Relaxed point defects in Ag2ZnIn2S5 (Cm)

Each is one defect in a periodic cell, named by the atoms that it adds and removes. Nearby atoms may have rearranged, and its site needn't be the most stable one. Unless it was free, the lattice is the bulk crystal's, which may come from another functional.

One interstitial Co atom (Ag10CoIn10S25Zn5, atomic moments summing to 1.2 μB), loosely relaxed in r2SCAN:
51
Lattice="1.6132 -7.9686 -5.6218 -10.4861 -1.9921 0.0204 3.2264 3.9843 -11.2435" pbc="T T T"
S -6.084 -3.859 -15.307
Zn 2.248 -2.067 -14.624
S -2.009 -4.041 -14.233
Co -5.884 -2.043 -13.724
S 1.882 -0.014 -13.47
In -4.342 -4.047 -13.421
S 1.838 -4.002 -13.372
In -0.417 -4.013 -12.367
In -0.394 0.009 -12.407
S -4.828 -6.022 -12.028
S -4.827 -2.002 -11.795
Ag 3.179 0.016 -11.28
Ag -7.26 -6.026 -11.198
S -0.736 -6.018 -10.899
S -0.717 -2.011 -10.909
S -0.738 1.995 -10.871
Ag -3.157 -6.015 -10.151
Ag -3.149 1.958 -10.17
Ag -3.023 -2.029 -9.975
S -7.648 -8.068 -9.739
S -7.666 -3.999 -9.731
S -7.681 0.028 -9.727
Zn 0.693 -6.018 -8.971
Zn 0.678 -2.005 -8.974
Zn 0.673 1.973 -8.934
S -3.711 -7.988 -8.623
S -3.706 -4.041 -8.611
S -3.734 0 -8.622
In -6.083 -7.984 -7.861
In -6.085 -4.005 -7.868
In -6.112 -0.035 -7.854
S 0.146 -4.014 -7.847
S 0.185 -0.029 -7.767
In -2.111 -7.989 -6.764
In -2.081 -4.019 -6.77
In -2.093 -0.01 -6.807
S -6.406 -5.994 -6.42
S -6.469 -2.028 -6.424
Ag 1.651 -3.998 -5.834
Ag 1.593 -7.924 -5.613
Ag 1.6 -0.145 -5.618
S -2.421 -5.998 -5.283
S -2.39 -1.997 -5.316
Ag -4.796 -1.979 -4.548
Ag -4.837 -5.97 -4.436
S 1.164 -2.171 -4.055
Zn -0.998 -1.944 -3.369
S -5.293 -3.941 -2.996
In -7.605 -3.958 -2.153
S -1.448 -0.002 -2.136
S -8.079 -1.97 -0.767

One interstitial Co atom (Ag10CoIn10S25Zn5, charge +2, atomic moments summing to 2.8 μB), relaxed in r2SCAN:
51
Lattice="1.6132 -7.9686 -5.6218 -10.4861 -1.9921 0.0204 3.2264 3.9843 -11.2435" pbc="T T T"
S -6.016 -3.919 -15.195
Zn 2.194 -2.139 -14.62
S -1.999 -3.953 -14.228
Co -6.395 -1.994 -13.997
S 1.788 0.002 -13.507
In -4.276 -4.17 -13.366
S 1.838 -4.022 -13.345
In -0.417 -4.004 -12.347
In -0.441 -0.007 -12.267
S -4.885 -1.993 -12.161
S -4.838 -6.059 -11.949
Ag 3.206 -4.054 -11.182
Ag 3.132 0.042 -11.215
S -0.733 -5.995 -10.891
S -0.778 -2.016 -10.859
S -0.701 2.004 -10.855
Ag -3.127 -6.023 -10.104
Ag -3.213 -2.002 -10.077
Ag -3.1 2.009 -10.087
S -7.65 -8.064 -9.689
S -7.659 -3.989 -9.745
S -7.634 0.06 -9.699
Zn 0.686 -5.96 -8.956
Zn 0.698 -1.998 -8.944
Zn 0.715 1.966 -8.919
S -3.725 -7.993 -8.602
S -3.72 -4.014 -8.634
S -3.732 0.012 -8.63
In -6.093 -3.987 -7.862
In -6.083 -7.929 -7.819
S 0.189 -3.982 -7.765
In -6.083 -0.06 -7.804
S 0.193 -0.018 -7.768
In -2.117 -7.981 -6.775
In -2.088 -3.983 -6.805
In -2.085 0.019 -6.814
S -6.442 -5.949 -6.383
S -6.441 -2.042 -6.373
Ag 1.621 -3.964 -5.688
Ag 1.617 0 -5.673
S -2.373 -5.978 -5.296
S -2.344 -1.973 -5.317
Ag -4.796 -5.921 -4.501
Ag -4.748 -1.959 -4.531
S -9.241 -4.041 -3.921
Zn -1.039 -1.841 -3.368
S -5.187 -3.941 -2.953
In -7.483 -3.809 -2.106
S -1.447 0.052 -2.114
S -8.043 -1.913 -0.681
Ag -0.007 -0.01 -0.033
